Relaxed structures: GaAs0.3125P0.6875/Al0.1875Ga0.8125As0.8125P0.1875 on GaAs(001)

Each layer is strained to the substrate's lattice, and an alloy is one quasirandom cell.

A superlattice of the two layers (Al5As28Ga43P20), relaxed in r2SCAN:
96
Lattice="7.9917 0 0 0 7.9917 0 0 0 32.8328" pbc="T T T"
Ga 4.039 0.005 0.639
Ga 7.951 0.056 0.62
Ga 7.98 3.94 0.65
Ga 4.009 3.991 0.67
As 1.999 0.017 1.988
P 5.994 0.018 1.971
P 2 3.975 1.972
P 5.994 3.978 1.989
Ga 5.95 1.99 3.32
Ga 1.992 5.943 3.309
Ga 6.001 6.001 3.265
Ga 2.046 2.045 3.365
P 4.012 1.999 4.704
As 7.979 1.998 4.701
As 4.011 5.994 4.684
As 7.978 5.994 4.699
Ga 4.05 3.955 6.049
Ga -0.001 0.003 6.111
Ga 3.999 0.041 6.072
Ga 7.938 3.994 6.088
P 2.006 0.007 7.412
P 5.987 0.006 7.412
As 2.006 3.991 7.413
P 5.986 3.99 7.418
Ga 5.993 2.001 8.731
Ga 5.987 5.991 8.722
Ga 1.998 1.953 8.774
Ga 2.004 6.041 8.764
P 4.009 1.996 10.056
P 7.978 1.996 10.059
P 4.009 5.996 10.054
P 7.978 5.997 10.059
Ga 4.049 7.991 11.349
Ga 7.937 0.006 11.366
Ga 0 3.99 11.383
Ga 3.996 3.997 11.369
As 2.008 0.005 12.697
P 5.982 0.005 12.713
P 2.008 3.99 12.705
P 5.983 3.991 12.689
Ga 5.946 2.007 14.026
Ga 2.004 5.955 14.042
Ga 5.986 5.985 13.998
Ga 2.046 2.035 14.071
P 4.011 2.003 15.415
As 7.977 2 15.411
As 4.009 5.989 15.441
As 7.975 5.992 15.42
Al 7.945 0.006 16.816
Ga 4.041 0.057 16.8
Ga 4.005 3.938 16.793
Al 7.984 3.991 16.806
As 1.997 0.019 18.169
P 5.993 0.021 18.175
As 1.996 3.976 18.203
As 5.995 3.979 18.203
Ga 5.983 6.046 19.525
Ga 6.033 1.949 19.581
Ga 1.954 1.979 19.626
Ga 2.007 6.01 19.569
As 7.976 6.01 20.948
As 4.008 1.98 20.968
P 7.974 1.977 20.966
As 4.01 6.012 20.964
Ga 7.947 0.038 22.348
Ga 4.004 3.995 22.345
Al 7.981 3.953 22.297
Ga 4.042 0.002 22.391
As 1.991 0.005 23.729
P 6.002 0.006 23.73
As 1.986 3.99 23.729
As 6.004 3.991 23.73
Ga 1.999 1.987 25.144
Ga 5.992 1.952 25.096
Ga 1.993 6.004 25.136
Ga 5.999 6.041 25.088
As 4.011 1.979 26.53
As 7.975 1.979 26.528
As 4.011 6.013 26.53
As 7.975 6.014 26.527
Ga 4.006 3.991 27.916
Al 7.982 3.997 27.893
Ga 4.042 0.006 27.978
Al 7.946 -0.001 27.959
As 1.988 0.006 29.33
P 6.005 0.006 29.335
As 1.986 3.989 29.308
As 6.006 3.991 29.311
Ga 1.951 2 30.747
Ga 6.038 1.967 30.703
Ga 1.996 5.991 30.716
Ga 5.999 6.027 30.673
As 4.009 2.003 32.082
P 7.976 2.001 32.088
As 4.011 5.989 32.09
As 7.979 5.99 32.111
